Relaxed structures: Fm-3m Ag(110) on Pnma ScAlO3(100)

3 cells of Ag(110) on 1 of ScAlO3(100), with [1-1-2] along [001]; the film is strained by +1.6% and −1.5% in the plane and +0.4% along its normal. The learned potential PET-MAD placed the film on the substrate, for up to three pairs of terminations. DFT then relaxed up to 6 Å on each side of the interface, with the rest of the substrate held and the rest of the film rigid, and the same atoms of each slab alone.

The interface (Ag24Al14O42Sc14), relaxed in r2SCAN+rVV10:
94
Lattice="4.9255 0 0 0 7.1831 0 0 0 43.2" pbc="T T F"
O 3.264 0.16 6.954
O 3.263 3.433 6.954
O 0.538 1.796 7.486
Sc 2.614 5.389 7.554
Al 4.822 0.117 7.905
Al 4.822 3.475 7.904
O 4.576 5.387 7.878
Sc 2.485 1.797 7.956
O 1.48 4.022 8.79
O 1.48 6.753 8.791
O 4.004 0.423 9.473
O 4.003 3.168 9.472
Sc 0.152 5.387 10.041
O 1.853 1.795 10.139
Al 2.45 0.029 10.393
Al 2.449 3.563 10.394
O 3.044 5.386 10.568
Sc 4.826 1.796 10.802
O 0.958 4.037 11.436
O 0.96 6.739 11.437
O 3.404 0.435 12.002
O 3.404 3.157 12.002
Sc 2.359 5.387 12.655
O 0.585 1.796 12.795
Al 0 0 13.02
Al 0 3.592 13.02
O 4.34 5.387 13.245
Sc 2.567 1.796 13.385
O 1.522 4.026 14.038
O 1.522 6.748 14.038
O 3.984 0.435 14.614
O 3.984 3.157 14.614
Sc 0.104 5.387 15.267
O 1.878 1.796 15.407
Al 2.463 0 15.632
Al 2.463 3.592 15.632
O 3.048 5.387 15.857
Sc 4.822 1.796 15.997
O 0.941 4.026 16.65
O 0.941 6.748 16.65
O 3.404 0.435 17.226
O 3.404 3.157 17.226
Sc 2.359 5.387 17.878
O 0.585 1.796 18.018
Al 0 0 18.243
Al 0 3.592 18.243
O 4.34 5.387 18.468
Sc 2.567 1.796 18.608
O 1.522 4.026 19.261
O 1.522 6.748 19.261
O 3.978 0.44 19.84
O 3.975 3.146 19.836
Sc 0.108 5.39 20.461
O 1.883 1.794 20.667
Al 2.476 3.603 20.868
Al 2.477 7.17 20.872
O 3.072 5.386 21.115
Sc 4.803 1.793 21.238
O 0.925 4.014 21.796
O 0.931 6.754 21.81
O 3.438 0.439 22.495
O 3.431 3.154 22.493
Sc 2.441 5.388 23.21
O 0.443 1.795 23.336
Al 0.081 3.691 23.367
Al 0.086 7.084 23.388
Sc 2.397 1.798 23.836
O 4.374 5.388 23.758
O 1.639 3.823 24.304
O 1.647 6.963 24.313
Ag 4.24 2.002 26.299
Ag 2.673 6.819 26.344
Ag 0.964 4.401 26.382
Ag 1.812 2.007 27.683
Ag 3.458 4.41 27.715
Ag 0.176 6.794 27.717
Ag 4.303 2.012 29.175
Ag 1.008 4.401 29.166
Ag 2.637 6.795 29.164
Ag 1.84 2.01 30.594
Ag 3.466 4.402 30.618
Ag 0.188 6.798 30.617
Ag 4.293 2.01 32.061
Ag 1.01 4.405 32.061
Ag 2.652 6.799 32.061
Ag 1.831 2.014 33.488
Ag 3.473 4.409 33.488
Ag 0.19 6.803 33.488
Ag 4.293 2.012 34.987
Ag 1.009 4.406 34.987
Ag 2.651 6.801 34.987
Ag 1.828 2.013 36.316
Ag 3.47 4.407 36.316
Ag 0.186 6.802 36.316

The strained slab of Fm-3m Ag(110) alone (Ag24), relaxed in r2SCAN+rVV10:
24
Lattice="4.9255 0 0 0 7.1831 0 0 0 23.04" pbc="T T F"
Ag 4.41 1.966 6.54
Ag 1.126 4.36 6.54
Ag 2.768 6.755 6.54
Ag 1.948 1.965 7.869
Ag 3.59 4.359 7.869
Ag 0.306 6.753 7.869
Ag 4.412 1.964 9.368
Ag 1.128 4.358 9.368
Ag 2.77 6.752 9.368
Ag 1.948 1.962 10.793
Ag 3.59 4.356 10.793
Ag 0.307 6.751 10.793
Ag 4.411 1.961 12.245
Ag 1.128 4.356 12.245
Ag 2.769 6.75 12.245
Ag 1.949 1.965 13.672
Ag 3.591 4.36 13.672
Ag 0.307 6.754 13.672
Ag 4.41 1.963 15.172
Ag 1.127 4.357 15.172
Ag 2.769 6.752 15.172
Ag 1.946 1.964 16.5
Ag 3.588 4.358 16.5
Ag 0.304 6.753 16.5
